Relaxed structures: Pm-3m NdHg(110) on Fm-3m NaI(100)

6 cells of NdHg(110) on 6 of NaI(100), with [1-12] along [011]; the film is strained by +2.8% and −3.0% in the plane and +0.6% along its normal. The learned potential PET-MAD placed the film on the substrate, for up to three pairs of terminations. DFT then relaxed up to 6 Å on each side of the interface, with the rest of the substrate held and the rest of the film rigid, and the same atoms of each slab alone.

The interface (30 Hg, 36 I, 36 Na and 30 Nd atoms), relaxed in r2SCAN+rVV10:
132
Lattice="9.0239 0 0 0 13.5359 0 0 0 44.8" pbc="T T F"
I 0.006 -0.001 7.147
I 4.518 -0.001 7.147
I 0.006 4.511 7.147
I 4.518 4.511 7.147
I 0.006 9.023 7.147
I 4.518 9.023 7.147
Na 2.263 2.256 7.321
Na 6.775 2.256 7.321
Na 2.263 6.768 7.321
Na 6.775 6.768 7.321
Na 2.263 11.28 7.321
Na 6.775 11.28 7.321
Na 0.012 0.005 10.357
Na 4.524 0.005 10.357
I 2.259 2.257 10.423
I 6.771 2.257 10.423
Na 0.012 4.517 10.357
Na 4.524 4.517 10.357
I 2.259 6.769 10.423
I 6.771 6.769 10.423
Na 0.012 9.028 10.357
Na 4.524 9.028 10.357
I 2.259 11.281 10.423
I 6.771 11.281 10.423
I 0 0 13.58
I 4.512 0 13.58
Na 2.256 2.256 13.58
Na 6.768 2.256 13.58
I 0 4.512 13.58
I 4.512 4.512 13.58
Na 2.256 6.768 13.58
Na 6.768 6.768 13.58
I 0 9.024 13.58
I 4.512 9.024 13.58
Na 2.256 11.28 13.58
Na 6.768 11.28 13.58
Na 0 0 16.77
Na 4.512 0 16.77
I 2.256 2.256 16.77
I 6.768 2.256 16.77
Na 0 4.512 16.77
Na 4.512 4.512 16.77
I 2.256 6.768 16.77
I 6.768 6.768 16.77
Na 0 9.024 16.77
Na 4.512 9.024 16.77
I 2.256 11.28 16.77
I 6.768 11.28 16.77
Na 2.267 11.276 19.834
I 4.502 0.04 19.932
Na 6.844 2.199 19.968
Na 2.204 2.313 19.974
I 4.602 4.449 20.015
I 8.976 4.576 20.021
Na 2.343 6.695 19.978
Na 6.728 6.82 19.987
I 0.036 8.975 19.966
I 4.502 9.021 19.996
I 0.035 13.524 19.979
Na 6.78 11.278 20.06
I 2.269 11.279 22.92
Na 4.158 0.195 23.005
Na 0.506 8.756 23.047
I 6.843 1.973 23.235
I 2.013 2.484 23.17
I 2.604 6.466 23.206
I 6.725 11.333 23.213
Na 4.793 4.236 23.276
Na 8.778 4.71 23.264
I 6.802 7.102 23.321
Na 4.484 9.194 23.474
Na 0.067 13.356 23.478
Nd 2.247 4.455 26.119
Nd 2.235 11.235 26.215
Nd 5.181 6.627 26.347
Nd 8.081 9.263 26.314
Hg 2.364 0.908 26.404
Nd 8.297 2.329 26.358
Hg 8.306 5.56 26.442
Hg 2.079 8.043 26.389
Nd 5.394 13.219 26.371
Hg 5.206 3.378 26.457
Hg 8.418 12.526 26.537
Hg 5.073 9.958 26.557
Hg 6.789 1.088 28.901
Hg 0.814 3.585 28.905
Hg 3.665 5.349 28.905
Hg 6.717 7.897 28.876
Hg 0.799 10.266 28.904
Hg 3.663 12.184 28.917
Nd 3.764 2.107 28.968
Nd 0.709 6.832 28.956
Nd 0.776 0.075 29.087
Nd 6.752 4.49 29.079
Nd 3.687 8.841 29.091
Nd 6.748 11.249 29.088
Hg 2.235 1.084 31.664
Nd 8.251 2.212 31.664
Hg 5.243 3.34 31.664
Nd 2.235 4.468 31.664
Hg 8.251 5.596 31.664
Nd 5.243 6.724 31.664
Hg 2.235 7.852 31.664
Nd 8.251 8.98 31.664
Hg 5.243 10.108 31.664
Nd 2.235 11.236 31.664
Hg 8.251 12.364 31.664
Nd 5.243 13.492 31.664
Nd 3.742 2.201 34.411
Nd 6.75 4.457 34.411
Nd 0.734 6.713 34.411
Nd 3.742 8.969 34.411
Nd 6.75 11.225 34.411
Nd 0.734 13.481 34.411
Hg 6.757 1.086 34.673
Hg 0.741 3.342 34.673
Hg 3.749 5.598 34.673
Hg 6.757 7.854 34.673
Hg 0.741 10.11 34.673
Hg 3.749 12.366 34.673
Hg 2.246 1.063 37.162
Hg 5.254 3.319 37.162
Hg 8.262 5.575 37.162
Hg 2.246 7.831 37.162
Hg 5.254 10.087 37.162
Hg 8.262 12.343 37.162
Nd 8.265 2.189 37.387
Nd 2.249 4.445 37.387
Nd 5.257 6.701 37.387
Nd 8.265 8.957 37.387
Nd 2.249 11.213 37.387
Nd 5.257 13.469 37.387

The strained slab of Pm-3m NdHg(110) alone (30 Hg and 30 Nd atoms), relaxed in r2SCAN+rVV10:
60
Lattice="9.0239 0 0 0 13.5359 0 0 0 25.6" pbc="T T F"
Nd 8.273 2.221 7.473
Nd 2.257 4.48 7.47
Nd 5.265 6.732 7.471
Nd 8.273 8.989 7.473
Nd 2.257 11.248 7.47
Nd 5.266 13.501 7.471
Hg 2.258 1.096 7.563
Hg 5.265 3.35 7.564
Hg 8.274 5.606 7.565
Hg 2.258 7.864 7.564
Hg 5.265 10.118 7.564
Hg 8.274 12.374 7.565
Hg 6.767 1.092 10.041
Hg 0.754 3.357 10.039
Hg 3.761 5.608 10.04
Hg 6.767 7.86 10.041
Hg 0.754 10.125 10.038
Hg 3.76 12.376 10.04
Nd 3.76 2.224 10.152
Nd 6.769 4.478 10.152
Nd 0.753 6.739 10.153
Nd 3.76 8.993 10.152
Nd 6.769 11.246 10.152
Nd 0.753 13.507 10.153
Hg 2.253 1.1 12.78
Nd 8.269 2.228 12.78
Hg 5.261 3.356 12.78
Nd 2.253 4.484 12.78
Hg 8.269 5.612 12.78
Nd 5.261 6.74 12.78
Hg 2.253 7.868 12.78
Nd 8.269 8.996 12.78
Hg 5.261 10.124 12.78
Nd 2.253 11.252 12.78
Hg 8.269 12.38 12.78
Nd 5.261 13.508 12.78
Nd 3.76 2.217 15.527
Nd 6.768 4.473 15.527
Nd 0.752 6.728 15.527
Nd 3.76 8.985 15.527
Nd 6.768 11.24 15.527
Nd 0.752 13.496 15.527
Hg 6.775 1.102 15.79
Hg 0.759 3.358 15.79
Hg 3.767 5.614 15.79
Hg 6.775 7.87 15.79
Hg 0.759 10.126 15.79
Hg 3.767 12.382 15.79
Hg 2.264 1.079 18.279
Hg 5.272 3.334 18.279
Hg 8.28 5.59 18.279
Hg 2.264 7.846 18.279
Hg 5.272 10.102 18.279
Hg 8.28 12.358 18.279
Nd 8.282 2.204 18.503
Nd 2.266 4.46 18.503
Nd 5.274 6.716 18.503
Nd 8.282 8.972 18.503
Nd 2.266 11.228 18.503
Nd 5.274 13.484 18.503
